Relaxed structures from a DFT study of NH3 adsorbed on Ru/Si-terminated CsCl-type RuSi(110)

They can include metastable forms and reference structures, such as a clean host or a free molecule. Learned potentials proposed many of the starting structures, and made any amorphous part.

A slab (H3NRu32Si32), relaxed in rev-vdW-DF2 with the first 32 atoms held:
68
Lattice="10.1525 0 0 -3.3842 9.5719 0 0 0 22.5" pbc="T T F"
Ru 0.846 1.196 6
Si 3.384 1.196 6
Ru 5.922 1.196 6
Si 8.46 1.196 6
Si 0 3.59 6
Ru 2.538 3.59 6
Si 5.076 3.59 6
Ru 7.614 3.59 6
Ru -0.846 5.982 6
Si 1.692 5.982 6
Ru 4.23 5.982 6
Si 6.768 5.982 6
Si -1.692 8.375 6
Ru 0.846 8.375 6
Si 3.384 8.375 6
Ru 5.922 8.375 6
Si 0 0 8.072
Ru 2.538 0 8.072
Si 5.076 0 8.072
Ru 7.614 0 8.072
Ru -0.846 2.393 8.072
Si 1.692 2.393 8.072
Ru 4.23 2.393 8.072
Si 6.768 2.393 8.072
Si -1.692 4.786 8.072
Ru 0.846 4.786 8.072
Si 3.384 4.786 8.072
Ru 5.922 4.786 8.072
Ru -2.538 7.179 8.072
Si 0 7.179 8.072
Ru 2.538 7.179 8.072
Si 5.076 7.179 8.072
Ru 0.849 1.194 10.083
Ru 5.916 1.195 10.093
Ru 2.545 3.59 10.092
Ru 7.611 3.592 10.084
Ru -0.847 5.989 10.092
Ru 4.189 6.011 10.118
Ru 0.887 8.346 10.119
Ru 5.924 8.369 10.093
Si 3.382 1.199 10.183
Si 8.463 1.201 10.173
Si -0.003 3.585 10.171
Si 5.079 3.588 10.184
Si 1.685 5.973 10.207
Si 6.771 5.981 10.183
Si -1.694 8.377 10.183
Si 3.391 8.385 10.207
Ru 7.633 0.025 12.125
Ru -0.846 2.394 12.115
Ru 4.231 2.393 12.135
Ru 0.828 4.76 12.123
Ru 5.917 4.791 12.119
Ru -2.536 7.18 12.135
Ru -0.842 9.571 12.118
Si 5.079 0.025 12.222
Si 3.382 4.761 12.225
Si -0.021 7.17 12.227
Ru 2.536 7.179 12.244
Si 5.1 7.191 12.221
Si 0.016 0.015 12.289
Si 1.685 2.376 12.29
Si 6.776 2.413 12.289
Si 8.446 4.775 12.29
N 2.535 7.141 14.474
H 1.878 6.427 14.803
H 3.462 6.916 14.845
H 2.249 8.045 14.861

A slab (H3NRu32Si32), relaxed in rev-vdW-DF2 with the first 32 atoms held:
68
Lattice="10.1525 0 0 -3.3842 9.5719 0 0 0 22.5" pbc="T T F"
Ru 0.846 1.196 6
Si 3.384 1.196 6
Ru 5.922 1.196 6
Si 8.46 1.196 6
Si 0 3.59 6
Ru 2.538 3.59 6
Si 5.076 3.59 6
Ru 7.614 3.59 6
Ru -0.846 5.982 6
Si 1.692 5.982 6
Ru 4.23 5.982 6
Si 6.768 5.982 6
Si -1.692 8.375 6
Ru 0.846 8.375 6
Si 3.384 8.375 6
Ru 5.922 8.375 6
Si 0 0 8.072
Ru 2.538 0 8.072
Si 5.076 0 8.072
Ru 7.614 0 8.072
Ru -0.846 2.393 8.072
Si 1.692 2.393 8.072
Ru 4.23 2.393 8.072
Si 6.768 2.393 8.072
Si -1.692 4.786 8.072
Ru 0.846 4.786 8.072
Si 3.384 4.786 8.072
Ru 5.922 4.786 8.072
Ru -2.538 7.179 8.072
Si 0 7.179 8.072
Ru 2.538 7.179 8.072
Si 5.076 7.179 8.072
Ru 0.86 1.216 10.052
Ru 5.923 1.198 10.092
Ru 2.543 3.596 10.095
Ru 7.613 3.588 10.092
Ru -0.845 5.984 10.092
Ru 4.225 5.975 10.095
Ru 0.845 8.374 10.093
Ru 5.908 8.355 10.052
Si 3.382 1.197 10.18
Si 8.484 1.18 10.188
Si 0.001 3.588 10.18
Si 5.073 3.592 10.19
Si 1.696 5.98 10.19
Si 6.767 5.984 10.179
Si -1.715 8.392 10.189
Si 3.386 8.374 10.18
Ru 2.513 0.004 12.127
Ru -0.834 2.37 12.127
Ru 4.224 2.384 12.128
Ru 0.84 4.777 12.129
Ru 5.928 4.795 12.128
Ru 2.545 7.188 12.129
Ru 7.602 7.202 12.126
Ru 4.256 9.568 12.126
Si 5.077 0 12.268
Si 1.661 2.349 12.279
Si 6.764 2.396 12.254
Si -1.692 4.786 12.268
Si 3.384 4.786 12.254
Si 0.005 7.176 12.253
Si 5.108 7.224 12.28
Si -3.382 9.571 12.68
N 10.143 0.004 14.742
H 0.245 0.942 15.08
H -2.724 8.891 15.112
H 5.816 9.349 15.082
